Relaxed point defects in In2SeS2 (Fddd)

Each is one defect in a periodic cell, named by the atoms that it adds and removes. Nearby atoms may have rearranged, and its site needn't be the most stable one. Unless it was free, the lattice is the bulk crystal's, which may come from another functional.

Sn in place of one In atom (In23S24Se12Sn, charge -1), relaxed in r2SCAN:
60
Lattice="-11.2018 0 0 -5.6009 -11.3224 0 -5.6009 0 11.4021" pbc="T T T"
In -15.415 -10.374 1.006
S -6.823 -10.425 1.018
S -12.801 -10.32 1.022
In -9.834 -6.604 1.018
S -7.194 -6.541 1.029
S -6.826 -2.889 1.029
In -4.187 -2.842 1.007
S -12.472 -6.632 1.061
S -12.755 -2.793 1.057
In -12.622 -8.486 2.848
In -7.031 -8.494 2.847
Se -15.433 -8.391 2.841
In -7.013 -4.717 2.838
Se -9.801 -1.045 2.83
In -12.615 -0.945 2.843
In -7.008 -0.949 2.848
Se -4.209 -0.836 2.845
Se -9.815 -8.608 2.86
Se -4.205 -4.815 2.852
In -12.617 -4.723 2.877
Se -9.816 -4.627 2.854
In -15.414 -10.384 4.66
S -12.796 -10.425 4.66
S -18.029 -10.343 4.665
S -12.43 -6.566 4.694
In -9.813 -6.617 4.688
S -7.195 -6.65 4.661
S -12.788 -2.886 4.686
S -6.826 -2.797 4.662
In -4.205 -2.822 4.678
S -15.64 -8.431 6.604
S -9.583 -0.993 6.605
In -18.233 -8.45 6.706
S -9.629 -8.4 6.684
S -10.013 -4.76 6.722
S -15.228 -4.681 6.727
In -12.621 -4.719 6.726
In -6.994 -0.974 6.699
S -4.401 -1.035 6.678
Se -18.267 -10.468 8.523
Sn -15.396 -10.371 8.453
Se -12.536 -10.291 8.526
In -9.826 -6.614 8.541
Se -7.003 -2.943 8.547
In -15.407 -2.832 8.54
In -9.795 -10.39 8.588
Se -12.62 -6.713 8.556
In -15.426 -6.594 8.569
Se -18.222 -6.487 8.561
In -9.808 -2.841 8.56
Se -12.604 -2.722 8.55
In -18.206 -8.477 10.393
S -9.603 -8.514 10.414
S -15.228 -4.734 10.369
In -12.618 -4.716 10.385
S -10.006 -4.708 10.361
In -7.021 -0.964 10.39
S -15.62 -0.94 10.408
S -15.613 -8.337 10.472
S -9.618 -1.108 10.463

Sn in place of one In atom (In23S24Se12Sn, atomic moments summing to 0.7 μB), relaxed in r2SCAN:
60
Lattice="-11.2018 0 0 -5.6009 -11.3224 0 -5.6009 0 11.4021" pbc="T T T"
Sn -15.403 -10.385 0.962
S -6.84 -10.417 1.025
S -12.762 -10.325 1.024
S -12.413 -6.663 1.034
In -9.802 -6.592 0.999
S -7.196 -6.554 1.03
S -6.816 -2.872 1.026
S -12.798 -2.766 1.033
In -4.208 -2.843 1.004
Se -9.794 -8.586 2.838
Se -15.415 -8.404 2.789
Se -4.204 -4.834 2.842
In -7.014 -4.715 2.839
Se -9.816 -4.602 2.841
Se -9.803 -1.04 2.799
Se -4.227 -0.847 2.841
In -12.574 -8.494 2.858
In -7.013 -8.481 2.864
In -12.615 -4.722 2.861
In -7.007 -0.959 2.862
In -12.64 -0.938 2.854
In -15.403 -10.381 4.688
S -12.802 -10.426 4.661
S -18.004 -10.343 4.664
S -7.186 -6.654 4.678
S -12.418 -6.569 4.676
In -9.803 -6.589 4.672
S -12.799 -2.877 4.671
S -6.82 -2.793 4.682
In -4.209 -2.845 4.671
In -18.225 -8.483 6.728
S -15.621 -8.533 6.692
S -9.621 -8.46 6.703
S -10.013 -4.752 6.7
S -15.218 -4.676 6.705
In -12.615 -4.712 6.722
S -4.422 -0.961 6.692
S -9.621 -0.886 6.694
In -7.018 -0.945 6.731
In -15.41 -10.376 8.528
In -9.807 -10.378 8.543
Se -12.604 -6.71 8.545
In -9.802 -6.593 8.508
In -15.418 -2.834 8.505
Se -12.614 -2.718 8.548
Se -18.208 -10.477 8.554
Se -12.616 -10.274 8.557
In -15.402 -6.617 8.555
Se -18.212 -6.494 8.558
Se -7.012 -2.936 8.558
In -9.819 -2.822 8.563
In -18.219 -8.48 10.38
S -15.609 -8.461 10.373
S -9.645 -8.54 10.384
S -15.221 -4.786 10.377
In -12.62 -4.716 10.375
S -10.018 -4.669 10.376
S -9.62 -0.982 10.384
S -15.59 -0.905 10.381
In -7.019 -0.949 10.378

Sn in place of one In atom (In23S24Se12Sn, charge +1), loosely relaxed in r2SCAN:
60
Lattice="-11.2018 0 0 -5.6009 -11.3224 0 -5.6009 0 11.4021" pbc="T T T"
In -15.4 -10.378 1.017
S -6.803 -10.441 1.022
S -12.795 -10.319 1.019
S -12.388 -6.659 1.016
S -7.202 -6.542 1.04
S -6.803 -2.888 1.035
S -12.822 -2.772 1.011
In -9.796 -6.549 1.062
In -4.21 -2.895 1.068
Se -9.799 -8.593 2.826
In -12.602 -8.493 2.844
Se -15.411 -8.378 2.833
Se -9.797 -1.066 2.823
In -12.613 -0.946 2.845
In -7.001 -0.947 2.85
Se -4.209 -0.846 2.826
In -7.007 -8.492 2.85
Se -4.194 -4.862 2.888
In -12.605 -4.717 2.865
In -7.003 -4.713 2.86
Se -9.806 -4.583 2.884
In -15.401 -10.388 4.619
S -12.802 -10.441 4.673
S -17.999 -10.322 4.674
S -7.197 -6.661 4.68
S -12.4 -6.566 4.675
In -9.802 -6.61 4.665
S -12.803 -2.871 4.673
S -6.805 -2.775 4.688
In -4.202 -2.832 4.664
S -15.56 -8.567 6.731
In -18.201 -8.487 6.709
S -9.608 -8.458 6.73
S -9.996 -4.761 6.736
S -15.209 -4.667 6.736
In -12.602 -4.716 6.732
S -4.402 -0.973 6.727
S -9.653 -0.87 6.719
In -7.01 -0.947 6.71
Se -18.112 -10.493 8.547
Sn -15.397 -10.389 8.523
In -9.803 -10.376 8.511
Se -12.665 -10.261 8.545
In -9.782 -6.606 8.544
Se -18.174 -6.516 8.549
Se -7.012 -2.921 8.548
In -15.404 -2.826 8.544
Se -12.576 -6.711 8.554
In -15.377 -6.594 8.557
In -9.811 -2.838 8.558
Se -12.608 -2.726 8.558
S -9.6 -8.574 10.335
S -15.572 -8.497 10.324
S -15.612 -0.861 10.332
S -9.637 -0.948 10.333
In -18.191 -8.498 10.387
S -15.209 -4.784 10.387
In -12.601 -4.721 10.379
S -9.993 -4.652 10.383
In -7.019 -0.94 10.383
